Relaxed structures from a DFT study of these cases:
- a 2-atom W cluster on bare ZrN(100)
- a single W adatom on bare ZrN(100)
- a 3-atom W cluster on bare ZrN(100)
- a 4-atom W cluster on bare ZrN(100)
- a 5-atom W cluster on bare ZrN(100)
- a 6-atom W cluster on bare ZrN(100)

They can include metastable forms and reference structures, such as a clean host or a free molecule. Learned potentials proposed many of the starting structures, and made any amorphous part.

A slab (N52W4Zr52, net moment 0.2 μB), relaxed in PBEsol with the first 52 atoms held:
108
Lattice="11.6696 0 0 0 11.6696 0 0 0 25.4" pbc="T T F"
N 0 0 2
Zr 2.244 0.449 2
N 4.488 0.898 2
Zr 6.732 1.346 2
N 8.977 1.795 2
Zr 11.221 2.244 2
N 1.795 2.693 2
Zr 4.04 3.142 2
N 6.284 3.591 2
Zr 8.528 4.04 2
N 10.772 4.488 2
Zr 1.346 4.937 2
N 3.591 5.386 2
Zr 5.835 5.835 2
N 8.079 6.284 2
Zr 10.323 6.732 2
N 0.898 7.181 2
Zr 3.142 7.63 2
N 5.386 8.079 2
Zr 7.63 8.528 2
N 9.874 8.977 2
Zr 0.449 9.425 2
N 2.693 9.874 2
Zr 4.937 10.323 2
N 7.181 10.772 2
Zr 9.425 11.221 2
Zr 0 0 4.289
N 2.244 0.449 4.289
Zr 4.488 0.898 4.289
N 6.732 1.346 4.289
Zr 8.977 1.795 4.289
N 11.221 2.244 4.289
Zr 1.795 2.693 4.289
N 4.04 3.142 4.289
Zr 6.284 3.591 4.289
N 8.528 4.04 4.289
Zr 10.772 4.488 4.289
N 1.346 4.937 4.289
Zr 3.591 5.386 4.289
N 5.835 5.835 4.289
Zr 8.079 6.284 4.289
N 10.323 6.732 4.289
Zr 0.898 7.181 4.289
N 3.142 7.63 4.289
Zr 5.386 8.079 4.289
N 7.63 8.528 4.289
Zr 9.874 8.977 4.289
N 0.449 9.425 4.289
Zr 2.693 9.874 4.289
N 4.937 10.323 4.289
Zr 7.181 10.772 4.289
N 9.425 11.221 4.289
Zr 2.258 0.449 6.549
Zr 11.199 2.249 6.55
Zr 4.061 3.137 6.55
Zr 1.333 4.937 6.549
Zr 5.851 5.819 6.55
Zr 3.14 7.632 6.547
Zr 0.451 9.423 6.547
Zr 9.409 11.237 6.55
N 0.001 0.001 6.589
N 4.488 0.901 6.622
Zr 6.74 1.357 6.602
N 8.982 1.792 6.616
N 1.795 2.693 6.594
N 6.279 3.594 6.615
Zr 8.52 4.029 6.602
N 10.773 4.485 6.622
N 3.59 5.385 6.589
N 8.075 6.287 6.624
Zr 10.311 6.712 6.553
N 0.89 7.18 6.575
N 5.385 8.077 6.59
Zr 7.63 8.528 6.554
N 9.875 8.978 6.59
N 2.701 9.875 6.575
Zr 4.949 10.344 6.553
N 7.185 10.768 6.624
N 6.712 1.316 8.705
Zr 1.795 2.693 8.735
N 8.548 4.07 8.706
Zr 3.571 5.402 8.728
Zr 0.9 7.192 8.724
Zr 5.362 8.083 8.731
Zr 9.898 8.973 8.731
Zr 2.691 9.863 8.724
Zr 0.019 11.653 8.728
Zr 4.461 0.887 8.848
N 11.275 2.214 8.811
N 3.986 3.172 8.811
Zr 10.799 4.499 8.848
N 5.787 5.872 8.808
N 10.346 6.769 8.821
N 4.914 10.287 8.821
N 9.473 11.183 8.807
N 2.247 0.45 8.881
Zr 9.012 1.772 8.931
Zr 6.248 3.613 8.931
N 1.343 4.936 8.881
Zr 8.075 6.31 8.851
N 3.144 7.636 8.878
N 7.63 8.528 8.884
N 0.447 9.42 8.878
Zr 7.186 10.746 8.851
W 6.769 1.405 10.746
W 8.49 3.981 10.746
W 8.599 2.045 12.255
W 6.656 3.345 12.251

A slab (N52W5Zr52, net moment 3.3 μB), relaxed in r2SCAN+rVV10 with the first 52 atoms held:
109
Lattice="11.6696 0 0 0 11.6696 0 0 0 25.4" pbc="T T F"
N 0 0 2
Zr 2.244 0.449 2
N 4.488 0.898 2
Zr 6.732 1.346 2
N 8.977 1.795 2
Zr 11.221 2.244 2
N 1.795 2.693 2
Zr 4.04 3.142 2
N 6.284 3.591 2
Zr 8.528 4.04 2
N 10.772 4.488 2
Zr 1.346 4.937 2
N 3.591 5.386 2
Zr 5.835 5.835 2
N 8.079 6.284 2
Zr 10.323 6.732 2
N 0.898 7.181 2
Zr 3.142 7.63 2
N 5.386 8.079 2
Zr 7.63 8.528 2
N 9.874 8.977 2
Zr 0.449 9.425 2
N 2.693 9.874 2
Zr 4.937 10.323 2
N 7.181 10.772 2
Zr 9.425 11.221 2
Zr 0 0 4.289
N 2.244 0.449 4.289
Zr 4.488 0.898 4.289
N 6.732 1.346 4.289
Zr 8.977 1.795 4.289
N 11.221 2.244 4.289
Zr 1.795 2.693 4.289
N 4.04 3.142 4.289
Zr 6.284 3.591 4.289
N 8.528 4.04 4.289
Zr 10.772 4.488 4.289
N 1.346 4.937 4.289
Zr 3.591 5.386 4.289
N 5.835 5.835 4.289
Zr 8.079 6.284 4.289
N 10.323 6.732 4.289
Zr 0.898 7.181 4.289
N 3.142 7.63 4.289
Zr 5.386 8.079 4.289
N 7.63 8.528 4.289
Zr 9.874 8.977 4.289
N 0.449 9.425 4.289
Zr 2.693 9.874 4.289
N 4.937 10.323 4.289
Zr 7.181 10.772 4.289
N 9.425 11.221 4.289
Zr 6.739 1.348 6.54
N 9.881 8.979 6.483
N 0.008 0.003 6.642
Zr 2.25 0.432 6.572
N 4.497 0.888 6.644
N 8.982 1.807 6.641
Zr 11.228 2.247 6.581
N 1.798 2.69 6.612
Zr 4.037 3.119 6.568
N 6.282 3.59 6.617
Zr 8.537 4.048 6.583
N 10.774 4.488 6.644
Zr 1.331 4.945 6.572
N 3.589 5.379 6.618
Zr 5.844 5.844 6.555
N 8.078 6.279 6.625
Zr 10.316 6.719 6.616
Zr 3.138 7.638 6.563
N 5.367 8.071 6.616
Zr 7.599 8.521 6.559
Zr 0.492 9.431 6.608
N 7.174 10.785 6.589
Zr 9.43 11.245 6.592
N 0.896 7.18 6.651
N 2.709 9.87 6.672
Zr 4.935 10.31 6.684
N 7.628 8.524 8.698
Zr 9.852 8.984 8.682
Zr 4.48 0.94 8.843
N 6.746 1.409 8.838
Zr 8.985 1.871 8.841
Zr 1.81 2.71 8.783
Zr 6.276 3.571 8.779
Zr 10.79 4.457 8.849
Zr 3.591 5.333 8.772
N 3.127 7.556 8.842
N 0.46 9.429 8.812
Zr 0.052 0.084 8.895
N 2.259 0.464 8.888
N 11.245 2.264 8.931
N 4.046 3.132 8.931
N 8.513 4.033 8.937
N 1.362 4.924 8.913
N 5.815 5.784 8.865
Zr 8.029 6.199 8.884
N 10.3 6.747 8.899
Zr 0.947 7.119 8.904
Zr 5.334 7.998 8.925
N 4.979 10.296 8.89
Zr 7.181 10.913 8.885
N 9.448 11.248 8.862
Zr 2.721 9.87 8.959
W 7.744 8.731 10.684
W 0.03 9.363 10.792
W 5.493 9.965 10.806
W 9.522 10.547 10.833
W 10.129 7.488 10.86

A slab (N52W5Zr52, net moment 3.3 μB), relaxed in r2SCAN+rVV10 with the first 52 atoms held:
109
Lattice="11.6696 0 0 0 11.6696 0 0 0 25.4" pbc="T T F"
N 0 0 2
Zr 2.244 0.449 2
N 4.488 0.898 2
Zr 6.732 1.346 2
N 8.977 1.795 2
Zr 11.221 2.244 2
N 1.795 2.693 2
Zr 4.04 3.142 2
N 6.284 3.591 2
Zr 8.528 4.04 2
N 10.772 4.488 2
Zr 1.346 4.937 2
N 3.591 5.386 2
Zr 5.835 5.835 2
N 8.079 6.284 2
Zr 10.323 6.732 2
N 0.898 7.181 2
Zr 3.142 7.63 2
N 5.386 8.079 2
Zr 7.63 8.528 2
N 9.874 8.977 2
Zr 0.449 9.425 2
N 2.693 9.874 2
Zr 4.937 10.323 2
N 7.181 10.772 2
Zr 9.425 11.221 2
Zr 0 0 4.289
N 2.244 0.449 4.289
Zr 4.488 0.898 4.289
N 6.732 1.346 4.289
Zr 8.977 1.795 4.289
N 11.221 2.244 4.289
Zr 1.795 2.693 4.289
N 4.04 3.142 4.289
Zr 6.284 3.591 4.289
N 8.528 4.04 4.289
Zr 10.772 4.488 4.289
N 1.346 4.937 4.289
Zr 3.591 5.386 4.289
N 5.835 5.835 4.289
Zr 8.079 6.284 4.289
N 10.323 6.732 4.289
Zr 0.898 7.181 4.289
N 3.142 7.63 4.289
Zr 5.386 8.079 4.289
N 7.63 8.528 4.289
Zr 9.874 8.977 4.289
N 0.449 9.425 4.289
Zr 2.693 9.874 4.289
N 4.937 10.323 4.289
Zr 7.181 10.772 4.289
N 9.425 11.221 4.289
N 10.772 4.488 6.501
Zr 2.231 0.464 6.568
N 4.492 0.899 6.617
Zr 6.748 1.359 6.568
N 8.978 1.79 6.612
Zr 11.223 2.226 6.62
N 1.801 2.695 6.612
Zr 4.039 3.148 6.581
Zr 8.51 4.037 6.62
Zr 1.364 4.939 6.62
Zr 5.835 5.828 6.581
N 8.073 6.282 6.612
Zr 10.321 6.75 6.62
N 0.896 7.187 6.612
Zr 3.126 7.617 6.568
N 5.382 8.077 6.617
Zr 7.643 8.512 6.568
Zr 0.442 9.425 6.582
N 2.691 9.878 6.617
Zr 4.937 10.323 6.561
N 7.183 10.768 6.617
Zr 9.432 11.221 6.581
N 6.277 3.59 6.651
N 3.597 5.386 6.652
N 9.874 8.983 6.651
N 0 11.663 6.651
Zr 10.772 4.487 8.727
Zr 4.517 0.874 8.778
N 11.226 2.224 8.83
N 8.508 4.034 8.831
N 1.366 4.942 8.832
N 10.318 6.752 8.832
Zr 5.357 8.103 8.778
Zr 2.717 9.903 8.778
Zr 7.157 10.743 8.778
N 2.276 0.432 8.886
N 6.716 1.315 8.886
Zr 8.917 1.701 8.888
Zr 1.89 2.633 8.887
N 4.073 3.122 8.902
Zr 6.26 3.575 8.883
Zr 3.614 5.402 8.882
N 5.801 5.855 8.901
Zr 7.984 6.344 8.887
Zr 0.958 7.276 8.888
N 3.158 7.662 8.886
N 7.598 8.545 8.886
Zr 9.858 9 8.882
N 0.468 9.459 8.902
N 4.937 10.323 8.912
N 9.406 11.188 8.902
Zr 0.017 11.646 8.883
W 11.136 2.687 10.817
W 8.97 4.127 10.817
W 0.904 4.851 10.818
W 10.408 6.289 10.817
W 10.772 4.486 12.567

A slab (N52W5Zr52, net moment 2.1 μB), relaxed in RPBE with the first 52 atoms held:
109
Lattice="11.6696 0 0 0 11.6696 0 0 0 25.4" pbc="T T F"
N 0 0 2
Zr 2.244 0.449 2
N 4.488 0.898 2
Zr 6.732 1.346 2
N 8.977 1.795 2
Zr 11.221 2.244 2
N 1.795 2.693 2
Zr 4.04 3.142 2
N 6.284 3.591 2
Zr 8.528 4.04 2
N 10.772 4.488 2
Zr 1.346 4.937 2
N 3.591 5.386 2
Zr 5.835 5.835 2
N 8.079 6.284 2
Zr 10.323 6.732 2
N 0.898 7.181 2
Zr 3.142 7.63 2
N 5.386 8.079 2
Zr 7.63 8.528 2
N 9.874 8.977 2
Zr 0.449 9.425 2
N 2.693 9.874 2
Zr 4.937 10.323 2
N 7.181 10.772 2
Zr 9.425 11.221 2
Zr 0 0 4.289
N 2.244 0.449 4.289
Zr 4.488 0.898 4.289
N 6.732 1.346 4.289
Zr 8.977 1.795 4.289
N 11.221 2.244 4.289
Zr 1.795 2.693 4.289
N 4.04 3.142 4.289
Zr 6.284 3.591 4.289
N 8.528 4.04 4.289
Zr 10.772 4.488 4.289
N 1.346 4.937 4.289
Zr 3.591 5.386 4.289
N 5.835 5.835 4.289
Zr 8.079 6.284 4.289
N 10.323 6.732 4.289
Zr 0.898 7.181 4.289
N 3.142 7.63 4.289
Zr 5.386 8.079 4.289
N 7.63 8.528 4.289
Zr 9.874 8.977 4.289
N 0.449 9.425 4.289
Zr 2.693 9.874 4.289
N 4.937 10.323 4.289
Zr 7.181 10.772 4.289
N 9.425 11.221 4.289
N 9.879 8.979 6.524
Zr 2.248 0.437 6.613
Zr 6.739 1.348 6.578
Zr 11.228 2.249 6.622
N 1.798 2.691 6.633
Zr 4.037 3.122 6.604
N 6.282 3.589 6.639
Zr 8.537 4.048 6.625
Zr 1.333 4.942 6.611
N 3.589 5.379 6.639
Zr 5.843 5.842 6.592
Zr 3.138 7.634 6.598
N 5.37 8.072 6.648
Zr 7.603 8.523 6.601
Zr 0.487 9.432 6.649
N 7.175 10.784 6.624
Zr 9.43 11.242 6.634
N 0.007 0.003 6.672
N 4.497 0.888 6.668
N 8.982 1.807 6.664
N 10.774 4.488 6.665
N 8.078 6.282 6.652
Zr 10.317 6.72 6.659
N 0.896 7.18 6.683
N 2.709 9.869 6.697
Zr 4.939 10.311 6.727
Zr 9.858 8.984 8.75
Zr 1.81 2.708 8.834
Zr 6.277 3.572 8.827
Zr 3.59 5.332 8.821
N 7.626 8.527 8.77
Zr 0.054 0.089 8.945
Zr 4.479 0.946 8.891
N 6.745 1.409 8.918
Zr 8.984 1.874 8.89
Zr 10.791 4.453 8.894
N 5.812 5.787 8.943
Zr 8.026 6.195 8.93
N 3.129 7.558 8.921
N 0.469 9.429 8.893
Zr 7.185 10.912 8.938
N 2.262 0.465 8.977
N 11.245 2.265 9.01
N 4.045 3.133 9.005
N 8.514 4.034 9.021
N 1.362 4.921 8.994
N 10.301 6.743 9.008
Zr 0.952 7.114 8.952
Zr 5.328 7.992 8.977
Zr 2.714 9.872 8.987
N 4.973 10.3 8.971
N 9.448 11.251 8.961
W 7.72 8.729 10.776
W 0.041 9.367 10.899
W 5.471 9.971 10.905
W 9.525 10.546 10.944
W 10.12 7.501 10.974

A slab (N52W5Zr52), relaxed in PBEsol with the first 52 atoms held:
109
Lattice="11.6696 0 0 0 11.6696 0 0 0 25.4" pbc="T T F"
N 0 0 2
Zr 2.244 0.449 2
N 4.488 0.898 2
Zr 6.732 1.346 2
N 8.977 1.795 2
Zr 11.221 2.244 2
N 1.795 2.693 2
Zr 4.04 3.142 2
N 6.284 3.591 2
Zr 8.528 4.04 2
N 10.772 4.488 2
Zr 1.346 4.937 2
N 3.591 5.386 2
Zr 5.835 5.835 2
N 8.079 6.284 2
Zr 10.323 6.732 2
N 0.898 7.181 2
Zr 3.142 7.63 2
N 5.386 8.079 2
Zr 7.63 8.528 2
N 9.874 8.977 2
Zr 0.449 9.425 2
N 2.693 9.874 2
Zr 4.937 10.323 2
N 7.181 10.772 2
Zr 9.425 11.221 2
Zr 0 0 4.289
N 2.244 0.449 4.289
Zr 4.488 0.898 4.289
N 6.732 1.346 4.289
Zr 8.977 1.795 4.289
N 11.221 2.244 4.289
Zr 1.795 2.693 4.289
N 4.04 3.142 4.289
Zr 6.284 3.591 4.289
N 8.528 4.04 4.289
Zr 10.772 4.488 4.289
N 1.346 4.937 4.289
Zr 3.591 5.386 4.289
N 5.835 5.835 4.289
Zr 8.079 6.284 4.289
N 10.323 6.732 4.289
Zr 0.898 7.181 4.289
N 3.142 7.63 4.289
Zr 5.386 8.079 4.289
N 7.63 8.528 4.289
Zr 9.874 8.977 4.289
N 0.449 9.425 4.289
Zr 2.693 9.874 4.289
N 4.937 10.323 4.289
Zr 7.181 10.772 4.289
N 9.425 11.221 4.289
Zr 6.74 1.347 6.524
Zr 4.039 3.121 6.544
Zr 5.843 5.844 6.537
Zr 3.138 7.633 6.543
Zr 7.601 8.52 6.537
N 9.879 8.978 6.456
N 0.009 0.005 6.612
Zr 2.248 0.436 6.554
N 4.497 0.891 6.608
N 8.982 1.814 6.605
Zr 11.227 2.247 6.559
N 1.798 2.695 6.581
N 6.281 3.588 6.583
Zr 8.536 4.051 6.563
N 10.774 4.481 6.607
Zr 1.331 4.946 6.551
N 3.588 5.375 6.584
N 8.076 6.278 6.591
Zr 10.317 6.714 6.6
N 0.896 7.179 6.621
N 5.368 8.07 6.587
Zr 0.485 9.431 6.588
N 2.708 9.869 6.635
N 7.176 10.786 6.56
Zr 9.429 11.249 6.575
Zr 4.942 10.312 6.65
Zr 9.851 8.987 8.624
Zr 1.81 2.705 8.734
Zr 6.277 3.57 8.728
Zr 3.589 5.338 8.724
N 7.627 8.524 8.669
Zr 0.054 0.089 8.831
Zr 4.483 0.941 8.783
N 6.744 1.416 8.815
Zr 8.98 1.875 8.786
Zr 10.791 4.452 8.79
N 5.81 5.784 8.833
Zr 8.024 6.192 8.814
Zr 0.953 7.116 8.839
N 3.13 7.553 8.823
N 0.468 9.43 8.798
Zr 7.19 10.921 8.816
N 2.262 0.466 8.869
N 11.245 2.269 8.887
N 4.043 3.13 8.874
N 8.515 4.031 8.898
N 1.362 4.918 8.874
N 10.296 6.755 8.907
Zr 5.327 7.989 8.857
Zr 2.717 9.871 8.854
N 4.982 10.295 8.865
N 9.45 11.244 8.855
W 7.722 8.736 10.626
W 10.104 7.519 10.809
W 0.006 9.361 10.753
W 5.499 9.973 10.751
W 9.513 10.529 10.779

A slab (N52W5Zr52, net moment 2.7 μB), relaxed in RPBE with the first 52 atoms held:
109
Lattice="11.6696 0 0 0 11.6696 0 0 0 25.4" pbc="T T F"
N 0 0 2
Zr 2.244 0.449 2
N 4.488 0.898 2
Zr 6.732 1.346 2
N 8.977 1.795 2
Zr 11.221 2.244 2
N 1.795 2.693 2
Zr 4.04 3.142 2
N 6.284 3.591 2
Zr 8.528 4.04 2
N 10.772 4.488 2
Zr 1.346 4.937 2
N 3.591 5.386 2
Zr 5.835 5.835 2
N 8.079 6.284 2
Zr 10.323 6.732 2
N 0.898 7.181 2
Zr 3.142 7.63 2
N 5.386 8.079 2
Zr 7.63 8.528 2
N 9.874 8.977 2
Zr 0.449 9.425 2
N 2.693 9.874 2
Zr 4.937 10.323 2
N 7.181 10.772 2
Zr 9.425 11.221 2
Zr 0 0 4.289
N 2.244 0.449 4.289
Zr 4.488 0.898 4.289
N 6.732 1.346 4.289
Zr 8.977 1.795 4.289
N 11.221 2.244 4.289
Zr 1.795 2.693 4.289
N 4.04 3.142 4.289
Zr 6.284 3.591 4.289
N 8.528 4.04 4.289
Zr 10.772 4.488 4.289
N 1.346 4.937 4.289
Zr 3.591 5.386 4.289
N 5.835 5.835 4.289
Zr 8.079 6.284 4.289
N 10.323 6.732 4.289
Zr 0.898 7.181 4.289
N 3.142 7.63 4.289
Zr 5.386 8.079 4.289
N 7.63 8.528 4.289
Zr 9.874 8.977 4.289
N 0.449 9.425 4.289
Zr 2.693 9.874 4.289
N 4.937 10.323 4.289
Zr 7.181 10.772 4.289
N 9.425 11.221 4.289
N 10.772 4.488 6.537
Zr 2.235 0.462 6.605
N 4.492 0.899 6.64
Zr 6.745 1.356 6.605
N 8.978 1.792 6.647
N 1.799 2.695 6.647
Zr 4.038 3.146 6.619
Zr 5.837 5.831 6.619
N 8.075 6.282 6.647
N 0.896 7.185 6.647
Zr 3.129 7.621 6.605
N 5.383 8.077 6.64
Zr 7.639 8.515 6.605
Zr 0.445 9.424 6.619
N 2.691 9.877 6.64
Zr 4.937 10.323 6.597
N 7.183 10.769 6.64
Zr 9.43 11.222 6.619
Zr 11.223 2.231 6.668
N 6.28 3.591 6.678
Zr 8.514 4.038 6.668
Zr 1.36 4.939 6.668
N 3.595 5.386 6.678
Zr 10.321 6.746 6.668
N 9.874 8.981 6.678
N 0 11.665 6.678
Zr 4.515 0.874 8.828
Zr 10.772 4.489 8.797
Zr 5.359 8.103 8.828
Zr 2.717 9.902 8.828
Zr 7.158 10.745 8.828
Zr 8.914 1.698 8.944
N 11.226 2.222 8.914
Zr 1.893 2.63 8.944
Zr 6.251 3.572 8.924
N 8.505 4.034 8.915
N 1.369 4.942 8.915
Zr 3.623 5.404 8.924
Zr 7.982 6.347 8.944
N 10.318 6.755 8.914
Zr 0.961 7.279 8.944
Zr 9.856 9.009 8.924
Zr 0.018 11.637 8.924
N 2.276 0.429 8.968
N 6.713 1.315 8.968
N 4.071 3.123 8.984
N 5.804 5.854 8.984
N 3.162 7.662 8.968
N 7.598 8.548 8.968
N 0.468 9.457 8.983
N 4.937 10.323 8.989
N 9.406 11.19 8.983
W 11.135 2.681 10.919
W 8.965 4.123 10.919
W 0.909 4.853 10.921
W 10.408 6.296 10.919
W 10.773 4.489 12.703

A slab (N52W5Zr52, net moment 1.7 μB), relaxed in PBEsol with the first 52 atoms held:
109
Lattice="11.6696 0 0 0 11.6696 0 0 0 25.4" pbc="T T F"
N 0 0 2
Zr 2.244 0.449 2
N 4.488 0.898 2
Zr 6.732 1.346 2
N 8.977 1.795 2
Zr 11.221 2.244 2
N 1.795 2.693 2
Zr 4.04 3.142 2
N 6.284 3.591 2
Zr 8.528 4.04 2
N 10.772 4.488 2
Zr 1.346 4.937 2
N 3.591 5.386 2
Zr 5.835 5.835 2
N 8.079 6.284 2
Zr 10.323 6.732 2
N 0.898 7.181 2
Zr 3.142 7.63 2
N 5.386 8.079 2
Zr 7.63 8.528 2
N 9.874 8.977 2
Zr 0.449 9.425 2
N 2.693 9.874 2
Zr 4.937 10.323 2
N 7.181 10.772 2
Zr 9.425 11.221 2
Zr 0 0 4.289
N 2.244 0.449 4.289
Zr 4.488 0.898 4.289
N 6.732 1.346 4.289
Zr 8.977 1.795 4.289
N 11.221 2.244 4.289
Zr 1.795 2.693 4.289
N 4.04 3.142 4.289
Zr 6.284 3.591 4.289
N 8.528 4.04 4.289
Zr 10.772 4.488 4.289
N 1.346 4.937 4.289
Zr 3.591 5.386 4.289
N 5.835 5.835 4.289
Zr 8.079 6.284 4.289
N 10.323 6.732 4.289
Zr 0.898 7.181 4.289
N 3.142 7.63 4.289
Zr 5.386 8.079 4.289
N 7.63 8.528 4.289
Zr 9.874 8.977 4.289
N 0.449 9.425 4.289
Zr 2.693 9.874 4.289
N 4.937 10.323 4.289
Zr 7.181 10.772 4.289
N 9.425 11.221 4.289
Zr 2.234 0.462 6.547
Zr 6.745 1.357 6.547
N 10.772 4.488 6.475
Zr 3.129 7.619 6.547
Zr 7.641 8.515 6.547
Zr 4.937 10.323 6.538
N 4.492 0.897 6.584
N 8.976 1.789 6.587
Zr 11.223 2.228 6.598
N 1.801 2.692 6.587
Zr 4.036 3.147 6.558
N 6.277 3.59 6.614
Zr 8.512 4.037 6.597
Zr 1.362 4.94 6.597
N 3.598 5.387 6.615
Zr 5.838 5.83 6.558
N 8.073 6.284 6.587
Zr 10.32 6.748 6.597
N 0.898 7.187 6.587
N 5.383 8.079 6.584
N 9.873 8.983 6.614
Zr 0.444 9.422 6.558
N 2.693 9.877 6.584
N 7.181 10.769 6.584
Zr 9.43 11.224 6.558
N 0.001 11.663 6.615
Zr 4.514 0.877 8.729
Zr 10.772 4.488 8.677
Zr 5.36 8.1 8.729
Zr 2.714 9.9 8.729
Zr 7.16 10.746 8.729
Zr 8.914 1.699 8.83
N 11.224 2.227 8.808
Zr 1.892 2.63 8.83
Zr 6.247 3.572 8.807
N 8.51 4.036 8.807
N 1.364 4.941 8.808
Zr 3.627 5.405 8.807
Zr 7.983 6.346 8.83
N 10.319 6.75 8.808
Zr 0.96 7.278 8.83
Zr 9.855 9.013 8.807
Zr 0.019 11.633 8.807
N 2.276 0.428 8.855
N 6.712 1.314 8.855
N 4.071 3.122 8.869
N 5.803 5.855 8.869
N 3.163 7.662 8.855
N 7.598 8.549 8.855
N 0.469 9.457 8.869
N 4.937 10.323 8.865
N 9.405 11.19 8.869
W 11.134 2.694 10.767
W 8.977 4.127 10.767
W 0.897 4.85 10.767
W 10.41 6.282 10.767
W 10.772 4.488 12.512

A slab (N52W6Zr52, net moment 4 μB), relaxed in r2SCAN+rVV10 with the first 52 atoms held:
110
Lattice="11.6696 0 0 0 11.6696 0 0 0 25.4" pbc="T T F"
N 0 0 2
Zr 2.244 0.449 2
N 4.488 0.898 2
Zr 6.732 1.346 2
N 8.977 1.795 2
Zr 11.221 2.244 2
N 1.795 2.693 2
Zr 4.04 3.142 2
N 6.284 3.591 2
Zr 8.528 4.04 2
N 10.772 4.488 2
Zr 1.346 4.937 2
N 3.591 5.386 2
Zr 5.835 5.835 2
N 8.079 6.284 2
Zr 10.323 6.732 2
N 0.898 7.181 2
Zr 3.142 7.63 2
N 5.386 8.079 2
Zr 7.63 8.528 2
N 9.874 8.977 2
Zr 0.449 9.425 2
N 2.693 9.874 2
Zr 4.937 10.323 2
N 7.181 10.772 2
Zr 9.425 11.221 2
Zr 0 0 4.289
N 2.244 0.449 4.289
Zr 4.488 0.898 4.289
N 6.732 1.346 4.289
Zr 8.977 1.795 4.289
N 11.221 2.244 4.289
Zr 1.795 2.693 4.289
N 4.04 3.142 4.289
Zr 6.284 3.591 4.289
N 8.528 4.04 4.289
Zr 10.772 4.488 4.289
N 1.346 4.937 4.289
Zr 3.591 5.386 4.289
N 5.835 5.835 4.289
Zr 8.079 6.284 4.289
N 10.323 6.732 4.289
Zr 0.898 7.181 4.289
N 3.142 7.63 4.289
Zr 5.386 8.079 4.289
N 7.63 8.528 4.289
Zr 9.874 8.977 4.289
N 0.449 9.425 4.289
Zr 2.693 9.874 4.289
N 4.937 10.323 4.289
Zr 7.181 10.772 4.289
N 9.425 11.221 4.289
Zr 2.208 0.474 6.544
N 4.491 0.906 6.485
N 2.689 9.866 6.485
Zr 4.973 10.299 6.545
N 11.653 0.002 6.647
Zr 6.743 1.339 6.631
Zr 11.206 2.24 6.578
N 1.781 2.713 6.619
Zr 4.03 3.179 6.622
Zr 8.508 4.03 6.575
N 10.763 4.49 6.624
Zr 1.348 4.95 6.565
Zr 5.833 5.822 6.565
N 8.088 6.282 6.624
Zr 10.343 6.742 6.576
Zr 3.151 7.593 6.622
N 5.4 8.06 6.619
Zr 7.645 8.533 6.578
Zr 0.438 9.432 6.628
N 7.198 10.77 6.647
Zr 9.425 11.221 6.592
N 8.97 1.795 6.655
N 6.278 3.582 6.67
N 3.591 5.386 6.669
N 0.903 7.19 6.67
N 9.88 8.977 6.654
N 2.226 0.482 8.724
Zr 4.465 0.873 8.692
Zr 2.715 9.898 8.692
N 4.955 10.29 8.725
N 4.013 3.134 8.814
Zr 10.732 4.495 8.787
Zr 8.119 6.277 8.787
N 3.169 7.637 8.814
Zr 11.612 0.041 8.908
N 6.693 1.318 8.937
Zr 8.985 1.806 8.859
N 11.175 2.263 8.919
Zr 1.693 2.745 8.877
Zr 6.317 3.627 8.944
N 8.52 4.047 8.921
N 1.307 4.946 8.867
N 5.875 5.827 8.866
N 10.331 6.726 8.922
Zr 0.864 7.146 8.945
Zr 5.488 8.028 8.877
N 7.676 8.509 8.919
Zr 9.866 8.966 8.857
N 0.488 9.453 8.941
Zr 7.239 10.731 8.909
N 9.426 11.22 8.939
Zr 3.591 5.386 8.963
W 2.66 0.383 10.714
W 4.518 10.389 10.714
W 4.01 2.699 10.787
W 3.176 8.071 10.789
W 5.87 1.114 10.893
W 1.324 9.661 10.899
